Relaxed structures: Li2PbF6

In Li2PbF6, every Pb atom was replaced by Si, Ge or Sn. Each began in the structure of Li2PbF6, and the atoms and the lattice relaxed within its symmetry.

Li2PbF6 (P-31m), relaxed in r2SCAN (VASP):
{"group": "P-31m", "cell": {"a": 4.991, "c": 4.657}, "sites": [["F", "6k", 0, 0.3397, 0.2381], ["Li", "2c", "1/3", "2/3", 0], ["Pb", "1b", 0, 0, 0.5]]}

Li2SiF6 (P-31m), relaxed in r2SCAN (VASP):
{"group": "P-31m", "cell": {"a": 4.678, "c": 4.236}, "sites": [["F", "6k", 0, 0.2975, 0.2683], ["Li", "2c", "1/3", "2/3", 0], ["Si", "1b", 0, 0, 0.5]]}

Li2SiF6 (P-31m), relaxed in PBEsol (Quantum ESPRESSO):
{"group": "P-31m", "cell": {"a": 4.733, "c": 4.254}, "sites": [["F", "6k", 0, 0.2953, 0.2689], ["Li", "2c", "1/3", "2/3", 0], ["Si", "1b", 0, 0, 0.5]]}

Li2GeF6 (P-31m), relaxed in r2SCAN (VASP):
{"group": "P-31m", "cell": {"a": 4.776, "c": 4.348}, "sites": [["F", "6k", 0, 0.3101, 0.2592], ["Ge", "1b", 0, 0, 0.5], ["Li", "2c", "1/3", "2/3", 0]]}

Li2GeF6 (P-31m), relaxed in PBEsol (Quantum ESPRESSO):
{"group": "P-31m", "cell": {"a": 4.834, "c": 4.363}, "sites": [["F", "6k", 0, 0.3079, 0.2599], ["Ge", "1b", 0, 0, 0.5], ["Li", "2c", "1/3", "2/3", 0]]}

Li2SnF6 (P-31m), relaxed in r2SCAN (VASP):
{"group": "P-31m", "cell": {"a": 4.909, "c": 4.553}, "sites": [["F", "6k", 0, 0.3288, 0.2455], ["Li", "2c", "1/3", "2/3", 0], ["Sn", "1b", 0, 0, 0.5]]}

Li2GeF6 (P-31m), held on the lattice of Li2PbF6, relaxed in r2SCAN (VASP):
{"group": "P-31m", "cell": {"a": 4.991, "c": 4.657}, "sites": [["F", "6k", 0, 0.297, 0.268], ["Ge", "1b", 0, 0, 0.5], ["Li", "2c", "1/3", "2/3", 0]]}

Li2GeF6 (P-31m), held on the lattice of Li2PbF6, relaxed in PBEsol (Quantum ESPRESSO):
{"group": "P-31m", "cell": {"a": 5.034, "c": 4.671}, "sites": [["F", "6k", 0, 0.2955, 0.2685], ["Ge", "1b", 0, 0, 0.5], ["Li", "2c", "1/3", "2/3", 0]]}
